Relaxed structures from a DFT study of interstitial H near the interface of SiO2 on Si(001) (model 2)

They can include metastable forms and reference structures, such as a clean host or a free molecule. Learned potentials proposed many of the starting structures, and made any amorphous part.

A periodic cell (H7O84Si167, charge +1), relaxed in r2SCAN:
258
Lattice="12.1738 0 0 0 12.1738 0 0.0833 -0.0539 29.9199" pbc="T T T"
H 6.404 5.405 0.175
Si 8.99 6.925 0.225
Si 7.036 10.76 0.545
O 7.792 7.941 0.655
Si 0.935 0.395 0.824
Si 4.095 5.224 0.778
O 8.327 5.55 0.872
H 3.515 1.234 1.101
Si 10.087 3.032 1.054
O 3.955 6.79 1.092
Si 11.107 7.706 1.107
O 2.053 11.411 1.13
Si 4.908 1.733 1.222
Si 0.077 4.092 1.189
Si 10.908 11.644 1.26
O 3.002 9.091 1.867
Si 7.303 8.863 1.955
Si 6.149 0.044 2.229
Si 8.701 4.584 2.189
Si 1.139 2.321 2.3
Si 4.762 3.705 2.417
Si 3.563 7.664 2.444
Si 2.517 10.553 2.445
Si 9.924 1.174 2.467
Si 12.07 6.048 2.45
Si 10.985 9.644 2.455
Si 5.598 8.016 3.535
Si 7.939 0.667 3.635
Si 6.762 4.258 3.567
Si 9.03 9.188 3.622
Si 4.349 11.487 3.621
Si 2.942 2.993 3.7
Si 1.802 6.676 3.699
Si 10.258 5.463 3.778
Si 0.636 10.211 3.814
Si 11.645 1.814 3.875
Si 6.136 6.127 4.907
Si 3.679 1.152 4.987
Si 7.312 2.459 5.015
Si 9.641 7.344 5.035
Si 4.939 9.723 5.04
Si 8.496 10.996 5.018
Si 10.954 3.661 5.14
Si 2.392 4.842 5.056
Si 0.048 12.099 5.12
Si 1.225 8.429 5.167
Si 4.293 5.477 6.315
Si 1.888 0.558 6.42
Si 5.484 1.823 6.365
Si 9.116 3.034 6.436
Si 7.867 6.701 6.409
Si 11.503 7.882 6.429
Si 3.1 9.092 6.413
Si 6.712 10.366 6.415
Si 10.339 11.538 6.404
Si 0.604 4.274 6.475
Si 4.882 3.658 7.725
Si 6.099 0.011 7.754
Si 9.744 1.19 7.767
Si 1.243 2.401 7.765
Si 8.503 4.872 7.774
Si 12.143 6.088 7.819
Si 3.682 7.271 7.753
Si 7.286 8.531 7.772
Si 10.94 9.724 7.78
Si 2.481 10.919 7.782
Si 7.926 0.586 9.121
Si 11.587 1.778 9.124
Si 3.061 3.038 9.116
Si 6.689 4.25 9.133
Si 1.833 6.712 9.126
Si 5.47 7.917 9.136
Si 9.114 9.119 9.13
Si 0.62 10.33 9.12
Si 4.291 11.57 9.13
Si 10.323 5.461 9.162
Si 3.666 1.206 10.497
Si 7.293 2.391 10.474
Si 10.947 3.599 10.472
Si 2.442 4.873 10.463
Si 6.102 6.1 10.483
Si 9.731 7.317 10.497
Si 1.227 8.534 10.512
Si 4.873 9.756 10.498
Si 8.531 10.945 10.497
Si 12.197 12.133 10.517
Si 9.12 2.963 11.823
Si 0.604 4.25 11.797
Si 4.275 5.483 11.822
Si 6.7 10.368 11.849
Si 1.86 0.566 11.882
Si 5.486 1.794 11.871
Si 7.915 6.731 11.858
Si 11.548 7.938 11.861
Si 3.046 9.185 11.872
Si 10.366 11.504 11.879
Si 1.251 2.442 13.149
Si 8.505 4.828 13.1
Si 12.126 6.07 13.14
Si 3.689 7.336 13.148
Si 9.714 1.137 13.219
Si 4.906 3.659 13.182
Si 7.355 8.6 13.227
Si 10.983 9.722 13.33
Si 6.038 12.129 13.268
Si 2.433 10.945 13.355
Si 1.804 6.74 14.388
Si 11.6 1.798 14.46
Si 3.087 3.038 14.508
Si 6.744 4.271 14.533
Si 10.274 5.429 14.475
Si 5.521 7.958 14.516
Si 7.872 0.521 14.607
Si 9.139 9.166 14.713
Si 0.602 10.347 14.773
Si 4.272 11.502 14.754
Si 2.547 4.983 15.698
Si 10.97 3.602 15.79
Si 6.354 6.204 15.825
Si 7.402 2.45 15.858
Si 9.405 7.114 15.883
Si 12.153 0.145 16.023
Si 3.674 1.282 15.969
Si 1.161 8.35 15.983
Si 4.864 9.57 16.118
Si 8.491 10.986 16.165
O 7.87 6.655 16.444
Si 0.614 4.484 16.955
Si 4.224 6.032 17.043
Si 11.49 7.289 17.144
Si 5.571 1.992 17.206
Si 9.35 2.603 17.2
Si 10.105 0.277 17.256
Si 1.8 0.907 17.347
Si 3.216 8.229 17.295
Si 6.751 9.956 17.549
O 12.129 5.854 17.61
O 5.306 3.327 18.099
H 2.164 11.95 18.238
O 6.058 0.854 18.252
Si 1.458 2.994 18.511
O 11.338 8.083 18.548
O 9.126 3.36 18.667
Si 4.26 4.399 18.714
O 3.016 8.554 18.899
Si 6.034 11.614 19.02
O 2.879 3.608 19.054
O 9.896 10.167 19.187
O 8.834 7.845 19.439
Si 7.28 8.39 19.355
Si 10.49 11.657 19.412
O 6.255 7.117 19.495
Si 10.24 8.647 19.565
O 4.536 11.405 19.619
O 0.454 2.898 19.783
O 12.061 11.669 19.873
O 4.869 4.938 20.115
Si 8.896 3.21 20.267
O 7.071 11.695 20.27
O 7.885 1.984 20.548
Si 2.953 8.355 20.506
H 7.051 9.2 20.574
O 9.654 0.082 20.67
Si 5.376 6.372 20.656
O 2.328 0.043 20.81
O 1.451 7.951 20.947
Si 8.122 0.465 21.044
O 10.307 2.905 20.991
O 8.231 4.505 20.991
O 4.073 7.281 21.002
O 10.97 8.673 21
Si 3.663 11.298 20.968
Si 11.893 2.744 21.203
O 3.271 9.76 21.226
Si 0.752 12.103 21.184
Si 12.207 7.921 21.723
O 0.156 1.302 21.788
O 11.747 6.375 21.783
O 6.308 6.021 21.947
O 4.562 11.767 22.225
O 0.161 3.848 22.283
Si 7.326 4.804 22.313
O 0.67 10.975 22.316
H 7.938 0.326 22.492
O 6.546 3.448 22.77
Si 12.033 5.285 22.924
O 0.123 8.622 23.196
O 8.236 5.221 23.6
Si 12.222 10.2 23.567
O 1.166 5.789 23.716
Si 4.603 0.029 23.768
O 4.949 1.6 23.809
O 10.71 10.742 23.794
O 10.821 5.299 23.979
Si 6.11 2.664 24.116
O 3.146 11.934 24.433
Si 9.442 4.79 24.596
O 5.707 11.406 24.628
O 9.567 3.179 24.745
O 7.339 1.863 24.819
O 8.203 10.634 24.775
O 6.306 8.88 24.947
O 0.953 10.499 24.893
O 5.531 6.366 24.963
Si 9.724 11.09 25.026
O 3.194 5.149 25.104
O 9.665 0.533 25.238
O 5.52 3.757 25.153
Si 1.613 5.415 25.204
Si 6.721 10.391 25.344
Si 8.839 1.915 25.436
Si 4.716 5.09 25.532
Si 2.371 10.999 25.491
O 0.861 4.033 25.644
Si 6.016 7.607 25.876
O 3.297 9.748 25.921
O 9.239 5.478 26.062
O 1.283 6.663 26.184
O 10.302 10.172 26.228
O 2.833 2.471 26.334
H 3.096 1.552 26.434
Si 1.319 2.898 26.71
O 7.353 7.218 26.706
O 0.365 1.569 26.862
O 4.85 7.932 26.95
O 2.143 11.864 26.852
O 8.743 2.224 27.021
O 6.665 10.523 26.979
O 4.769 5.198 27.167
Si 8.31 6.043 27.247
Si 3.725 9.022 27.311
O 12.008 8.479 27.511
Si 1.103 7.437 27.593
Si 11.12 9.853 27.571
Si 0.86 0.24 27.684
O 7.368 4.808 27.781
O 12.029 11.171 27.849
O 2.42 8.32 27.954
O 5.491 2.911 28.122
O 1.282 3.658 28.126
Si 5.839 4.457 28.069
O 5.524 0.294 28.255
O 4.415 10.072 28.346
Si 5.845 10.863 28.363
O 9.309 0.142 28.481
Si 8.893 1.707 28.527
O 9.133 6.606 28.529
O 0.987 6.254 28.719
O 10 9.774 28.765
Si 5.895 1.648 29.065
O 1.257 0.739 29.173
O 7.489 1.792 29.329
Si 1.397 4.764 29.268
O 9.902 2.651 29.367
O 5.631 5.145 29.646
Si 9.4 11.09 29.581
O 3.002 4.732 29.702
H 12.056 8.032 29.901

A periodic cell (H7O84Si167, charge +1), relaxed in r2SCAN:
258
Lattice="12.1738 0 0 0 12.1738 0 0.0833 -0.0539 29.9199" pbc="T T T"
Si 9.195 7.04 0.113
H 0.107 8.268 0.095
Si 7.028 10.713 0.514
Si 4.117 5.257 0.634
O 7.92 7.858 0.713
Si 0.937 0.391 0.8
O 8.897 5.567 0.754
H 3.549 1.211 1.041
Si 10.216 2.892 0.98
O 3.858 6.796 1.048
Si 11.261 7.814 1.059
O 2.047 11.411 1.133
Si 4.93 1.74 1.193
Si 0.107 4.095 1.208
Si 10.909 11.629 1.235
Si 7.346 8.822 1.931
O 2.985 9.095 1.883
Si 9.125 4.63 2.039
Si 6.144 0.023 2.195
Si 1.139 2.305 2.299
Si 4.64 3.727 2.345
Si 12.092 6.089 2.44
Si 3.546 7.648 2.406
Si 2.515 10.561 2.45
Si 9.928 1.13 2.467
H 7.572 4.363 2.55
Si 11.01 9.665 2.469
Si 5.593 8.013 3.488
Si 7.919 0.66 3.606
Si 9.039 9.207 3.611
Si 4.353 11.49 3.611
Si 2.919 2.975 3.711
Si 6.457 4.216 3.741
Si 1.816 6.678 3.711
Si 10.333 5.504 3.846
Si 0.645 10.232 3.833
Si 11.641 1.807 3.867
Si 6.094 6.19 4.948
Si 3.678 1.144 4.989
Si 7.307 2.429 5.027
Si 9.627 7.38 5.048
Si 4.939 9.713 5.016
Si 8.497 11.007 5.014
Si 2.381 4.834 5.06
Si 0.05 12.109 5.136
Si 10.974 3.651 5.152
Si 1.222 8.432 5.169
Si 4.263 5.475 6.343
Si 1.891 0.56 6.431
Si 5.471 1.809 6.382
Si 9.115 3.043 6.433
Si 7.864 6.706 6.423
Si 11.502 7.889 6.437
Si 3.103 9.092 6.407
Si 6.708 10.361 6.401
Si 10.336 11.544 6.407
Si 0.61 4.269 6.496
Si 4.882 3.654 7.735
Si 6.097 -0.005 7.759
Si 9.74 1.195 7.768
Si 1.25 2.397 7.78
Si 8.499 4.873 7.779
Si 12.136 6.09 7.825
Si 3.669 7.28 7.767
Si 7.282 8.538 7.777
Si 10.936 9.73 7.786
Si 2.482 10.915 7.783
Si 7.924 0.584 9.121
Si 11.585 1.778 9.128
Si 3.063 3.036 9.13
Si 6.688 4.248 9.14
Si 1.824 6.713 9.136
Si 5.466 7.917 9.141
Si 9.111 9.121 9.134
Si 0.619 10.329 9.123
Si 4.288 11.565 9.135
Si 10.319 5.461 9.167
Si 3.668 1.201 10.503
Si 7.291 2.387 10.477
Si 10.945 3.598 10.475
Si 2.441 4.874 10.469
Si 6.1 6.1 10.486
Si 9.726 7.317 10.5
Si 1.222 8.535 10.519
Si 4.871 9.753 10.505
Si 8.53 10.946 10.501
Si 12.195 12.132 10.519
Si 9.119 2.958 11.825
Si 0.602 4.248 11.8
Si 4.274 5.482 11.825
Si 1.859 0.563 11.884
Si 5.486 1.79 11.877
Si 7.912 6.729 11.861
Si 11.544 7.936 11.866
Si 3.043 9.182 11.877
Si 6.699 10.367 11.852
Si 10.366 11.501 11.881
Si 1.252 2.438 13.149
Si 8.503 4.824 13.101
Si 12.124 6.068 13.141
Si 9.714 1.133 13.22
Si 4.905 3.657 13.184
Si 3.689 7.333 13.151
Si 7.354 8.598 13.228
Si 10.981 9.719 13.333
Si 6.037 12.125 13.271
Si 2.432 10.942 13.358
Si 1.803 6.734 14.388
Si 11.602 1.791 14.459
Si 3.085 3.035 14.509
Si 6.743 4.267 14.535
Si 10.273 5.423 14.475
Si 5.52 7.956 14.518
Si 7.873 0.516 14.607
Si 9.137 9.162 14.714
Si 0.601 10.343 14.774
Si 4.271 11.499 14.756
Si 2.545 4.979 15.7
Si 10.974 3.596 15.786
Si 6.353 6.199 15.826
Si 7.404 2.444 15.857
Si 9.404 7.109 15.882
Si 12.153 0.139 16.024
Si 3.672 1.279 15.968
Si 1.162 8.346 15.98
Si 4.864 9.568 16.119
Si 8.489 10.98 16.164
O 7.869 6.65 16.442
Si 0.613 4.479 16.959
Si 4.223 6.029 17.041
Si 11.49 7.285 17.139
Si 5.571 1.986 17.204
Si 9.356 2.595 17.192
Si 10.104 0.266 17.255
Si 1.8 0.901 17.347
Si 3.217 8.225 17.294
Si 6.751 9.953 17.548
O 12.126 5.85 17.608
O 5.311 3.325 18.091
O 6.052 0.846 18.248
H 2.168 11.941 18.232
Si 1.459 2.987 18.515
O 11.34 8.093 18.532
O 9.145 3.362 18.651
Si 4.264 4.394 18.712
O 3.018 8.548 18.895
O 2.884 3.599 19.047
Si 6.032 11.608 19.022
O 9.888 10.158 19.198
Si 7.284 8.38 19.348
O 8.836 7.83 19.417
Si 10.486 11.647 19.414
O 6.251 7.114 19.48
Si 10.239 8.636 19.561
O 4.535 11.392 19.615
O 0.462 2.888 19.788
O 12.059 11.661 19.858
O 4.872 4.934 20.11
Si 8.906 3.21 20.251
O 7.072 11.694 20.267
O 7.891 1.985 20.517
Si 2.953 8.347 20.504
Si 5.381 6.368 20.649
H 7.064 9.191 20.568
O 9.653 0.081 20.667
O 2.325 0.034 20.795
O 1.451 7.936 20.935
Si 8.121 0.471 21.036
O 10.312 2.897 20.983
O 8.243 4.511 20.96
O 4.077 7.275 20.994
O 10.967 8.639 20.994
Si 3.661 11.29 20.967
Si 11.896 2.729 21.207
O 3.267 9.752 21.222
Si 0.752 12.086 21.173
Si 12.21 7.896 21.718
O 0.15 1.281 21.782
O 11.764 6.347 21.783
O 6.324 6.021 21.929
O 4.558 11.763 22.219
O 0.166 3.824 22.291
Si 7.348 4.807 22.291
O 0.67 10.944 22.289
H 7.934 0.348 22.483
O 6.577 3.444 22.739
Si 12.053 5.265 22.932
O 0.125 8.6 23.187
O 8.27 5.231 23.563
Si 12.231 10.18 23.554
O 1.197 5.763 23.709
Si 4.592 0.044 23.761
O 4.949 1.613 23.764
O 10.719 10.725 23.776
O 10.85 5.29 23.995
Si 6.122 2.659 24.081
O 3.136 11.933 24.414
Si 9.453 4.794 24.585
O 5.711 11.436 24.615
O 9.566 3.18 24.721
O 8.209 10.647 24.745
O 7.347 1.846 24.78
O 5.598 6.375 24.932
O 6.3 8.907 24.909
O 0.965 10.48 24.87
Si 9.732 11.091 25.001
O 5.542 3.756 25.111
O 3.259 5.176 25.07
O 9.683 0.535 25.203
Si 1.673 5.382 25.187
Si 6.725 10.412 25.314
Si 8.844 1.909 25.401
Si 4.781 5.106 25.512
Si 2.389 10.977 25.473
O 0.988 3.957 25.598
Si 6.049 7.629 25.843
O 3.328 9.713 25.852
O 9.235 5.48 26.042
O 1.292 6.603 26.191
O 10.3 10.182 26.215
O 2.908 2.404 26.621
O 7.399 7.279 26.66
O 0.449 1.542 26.808
Si 1.374 2.894 26.763
O 4.882 7.933 26.924
O 2.148 11.733 26.881
O 8.747 2.205 26.991
O 6.68 10.542 26.951
O 4.811 5.191 27.132
H 3.631 2.737 27.16
Si 8.326 6.091 27.227
Si 3.743 9.016 27.26
O 12.029 8.498 27.477
Si 11.132 9.865 27.549
Si 1.109 7.437 27.566
Si 0.904 0.218 27.66
O 7.389 4.891 27.809
O 2.441 8.306 27.907
O 12 11.203 27.856
O 5.542 2.95 28.08
O 1.112 3.697 28.132
Si 5.855 4.546 28.165
O 5.58 0.317 28.264
O 4.418 10.091 28.289
Si 5.847 10.877 28.323
O 9.264 0.098 28.447
O 9.22 6.735 28.427
Si 8.91 1.678 28.487
O 0.933 6.294 28.729
O 10.016 9.753 28.754
Si 5.941 1.699 29.037
O 1.272 0.738 29.158
O 7.536 1.834 29.328
O 10.002 2.554 29.306
Si 1.342 4.8 29.26
O 5.543 5.126 29.641
Si 9.39 11.064 29.557
O 2.926 4.727 29.671

A periodic cell (H7O84Si167, charge +1), relaxed in r2SCAN:
258
Lattice="12.1738 0 0 0 12.1738 0 0.0833 -0.0539 29.9199" pbc="T T T"
Si 9.064 7.017 0.182
H 7.415 5.447 0.543
Si 7.024 10.755 0.532
Si 4.156 5.247 0.682
O 7.817 7.913 0.683
Si 0.943 0.404 0.81
O 8.342 5.536 0.862
H 3.523 1.226 1.105
Si 10.097 3.017 1.059
O 3.925 6.8 1.062
Si 11.159 7.729 1.132
O 2.046 11.414 1.132
Si 4.91 1.745 1.217
Si 0.069 4.097 1.196
Si 10.909 11.654 1.243
O 2.986 9.092 1.869
Si 7.293 8.869 1.96
Si 6.145 0.046 2.216
Si 1.141 2.324 2.298
Si 8.714 4.507 2.291
Si 4.733 3.736 2.378
Si 3.552 7.652 2.411
Si 2.514 10.556 2.445
Si 9.921 1.164 2.474
Si 12.072 6.039 2.467
Si 10.979 9.669 2.464
Si 5.581 8.01 3.523
Si 7.928 0.664 3.631
Si 6.712 4.246 3.577
Si 9.021 9.198 3.623
Si 4.347 11.49 3.615
Si 2.95 2.999 3.692
Si 1.807 6.678 3.704
Si 10.262 5.482 3.803
Si 0.636 10.219 3.82
Si 11.646 1.814 3.872
Si 6.127 6.133 4.908
Si 3.672 1.154 4.981
Si 7.304 2.453 5.017
Si 9.625 7.361 5.047
Si 4.932 9.72 5.031
Si 8.488 11.002 5.023
Si 10.95 3.655 5.146
Si 2.386 4.838 5.054
Si 0.042 12.103 5.125
Si 1.218 8.43 5.167
Si 4.284 5.477 6.316
Si 1.885 0.56 6.42
Si 5.473 1.821 6.366
Si 9.107 3.033 6.438
Si 7.853 6.703 6.415
Si 11.498 7.885 6.433
Si 3.095 9.094 6.41
Si 6.702 10.364 6.413
Si 10.333 11.54 6.407
Si 0.601 4.277 6.478
Si 4.876 3.658 7.725
Si 6.091 0.009 7.753
Si 9.737 1.191 7.77
Si 1.237 2.4 7.766
Si 8.496 4.872 7.775
Si 12.135 6.089 7.821
Si 3.675 7.272 7.752
Si 7.276 8.534 7.775
Si 10.932 9.727 7.783
Si 2.475 10.92 7.781
Si 7.918 0.585 9.12
Si 11.581 1.778 9.125
Si 3.055 3.039 9.117
Si 6.682 4.249 9.134
Si 1.827 6.712 9.126
Si 5.461 7.917 9.138
Si 9.106 9.119 9.132
Si 0.615 10.33 9.12
Si 4.285 11.57 9.13
Si 10.315 5.46 9.163
Si 3.66 1.205 10.497
Si 7.285 2.39 10.475
Si 10.941 3.598 10.472
Si 2.435 4.873 10.463
Si 6.095 6.099 10.483
Si 9.723 7.317 10.498
Si 1.221 8.534 10.513
Si 4.866 9.756 10.5
Si 8.524 10.945 10.498
Si 12.191 12.132 10.517
Si 9.114 2.961 11.823
Si 0.597 4.249 11.797
Si 4.268 5.482 11.822
Si 6.693 10.367 11.85
Si 1.854 0.565 11.882
Si 5.479 1.792 11.872
Si 7.907 6.73 11.859
Si 11.542 7.937 11.862
Si 3.039 9.184 11.873
Si 10.36 11.503 11.879
Si 1.245 2.44 13.148
Si 8.498 4.826 13.1
Si 12.12 6.069 13.139
Si 3.684 7.334 13.148
Si 9.708 1.135 13.219
Si 4.899 3.658 13.182
Si 7.349 8.599 13.227
Si 10.977 9.72 13.331
Si 6.03 12.127 13.269
Si 2.427 10.944 13.356
Si 1.798 6.737 14.387
Si 11.595 1.794 14.459
Si 3.079 3.037 14.508
Si 6.738 4.268 14.534
Si 10.268 5.425 14.474
Si 5.514 7.957 14.517
Si 7.866 0.518 14.606
Si 9.133 9.164 14.712
Si 0.596 10.345 14.774
Si 4.265 11.5 14.756
Si 2.54 4.98 15.7
Si 10.967 3.599 15.788
Si 6.348 6.201 15.825
Si 7.397 2.446 15.858
Si 9.399 7.111 15.881
Si 12.146 0.142 16.025
Si 3.666 1.281 15.969
Si 1.156 8.348 15.98
Si 4.858 9.568 16.12
Si 8.484 10.983 16.165
O 7.864 6.652 16.441
Si 0.607 4.482 16.959
Si 4.219 6.03 17.042
Si 11.485 7.288 17.139
Si 5.565 1.988 17.205
Si 9.347 2.6 17.197
Si 10.098 0.272 17.257
Si 1.793 0.905 17.349
Si 3.21 8.225 17.296
Si 6.746 9.953 17.549
O 12.121 5.853 17.609
O 5.305 3.326 18.094
H 2.16 11.945 18.236
O 6.043 0.847 18.25
Si 1.453 2.992 18.516
O 11.335 8.09 18.537
O 9.129 3.364 18.658
Si 4.259 4.396 18.713
O 3.009 8.544 18.9
O 2.879 3.603 19.049
Si 6.025 11.608 19.022
O 9.886 10.163 19.195
O 8.832 7.836 19.426
Si 7.278 8.384 19.353
Si 10.481 11.652 19.416
O 6.251 7.114 19.493
Si 10.236 8.641 19.562
O 4.529 11.389 19.618
O 0.457 2.901 19.793
O 12.053 11.667 19.868
O 4.868 4.934 20.113
Si 8.895 3.21 20.258
O 7.064 11.695 20.269
O 7.881 1.985 20.528
Si 2.946 8.345 20.508
H 7.057 9.196 20.572
O 9.645 0.081 20.671
Si 5.375 6.367 20.656
O 2.322 0.036 20.802
O 1.445 7.932 20.945
Si 8.113 0.469 21.04
O 10.304 2.895 20.984
O 8.235 4.507 20.98
O 4.071 7.275 21.001
O 10.965 8.654 20.995
Si 3.656 11.289 20.97
Si 11.888 2.736 21.209
O 3.258 9.751 21.225
Si 0.748 12.094 21.18
Si 12.201 7.905 21.724
O 0.15 1.291 21.787
O 11.741 6.359 21.793
O 6.311 6.015 21.943
O 4.556 11.759 22.223
O 0.146 3.834 22.297
Si 7.338 4.805 22.308
O 0.668 10.957 22.302
H 7.926 0.343 22.488
O 6.574 3.443 22.772
Si 12.036 5.275 22.938
O 0.117 8.61 23.193
O 8.259 5.236 23.583
Si 12.228 10.189 23.564
O 1.181 5.774 23.711
Si 4.593 0.03 23.767
O 4.956 1.598 23.782
O 10.719 10.739 23.791
O 10.839 5.299 24.012
Si 6.115 2.656 24.11
O 3.135 11.926 24.418
Si 9.446 4.79 24.594
O 5.704 11.407 24.62
O 9.561 3.177 24.721
O 7.338 1.853 24.825
O 8.209 10.653 24.762
O 6.334 8.885 24.947
O 0.964 10.479 24.883
O 5.609 6.36 24.967
Si 9.731 11.097 25.018
O 5.516 3.749 25.137
O 3.243 5.209 25.069
O 9.678 0.539 25.234
Si 1.655 5.403 25.192
Si 6.728 10.404 25.333
Si 8.843 1.916 25.427
Si 4.757 5.104 25.528
Si 2.387 10.98 25.483
O 0.966 3.983 25.616
Si 6.052 7.615 25.879
O 3.329 9.72 25.87
O 9.225 5.458 26.067
O 1.274 6.629 26.188
O 10.299 10.179 26.227
O 2.924 2.448 26.511
O 7.385 7.244 26.728
O 0.453 1.562 26.824
Si 1.393 2.905 26.753
O 4.874 7.93 26.941
O 2.146 11.749 26.885
O 8.769 2.238 27.012
O 6.677 10.543 26.97
H 3.629 2.607 27.146
O 4.77 5.197 27.154
Si 8.292 6.024 27.247
Si 3.74 9.018 27.276
O 12.02 8.503 27.51
Si 1.107 7.441 27.577
Si 11.127 9.876 27.567
Si 0.901 0.23 27.668
O 7.348 4.812 27.795
O 2.434 8.315 27.918
O 11.996 11.215 27.86
O 5.437 2.931 28.098
O 1.208 3.685 28.147
Si 5.803 4.511 28.162
O 5.531 0.309 28.256
O 4.417 10.078 28.313
Si 5.839 10.877 28.341
O 9.273 0.155 28.492
Si 8.878 1.726 28.52
O 9.151 6.589 28.527
O 0.966 6.285 28.73
O 9.998 9.777 28.762
Si 5.877 1.679 29.047
O 1.276 0.745 29.164
O 7.47 1.851 29.306
Si 1.376 4.795 29.28
O 9.889 2.661 29.377
Si 9.389 11.095 29.576
O 2.958 4.736 29.721
O 5.602 5.12 29.662
H 12.084 8.048 29.908
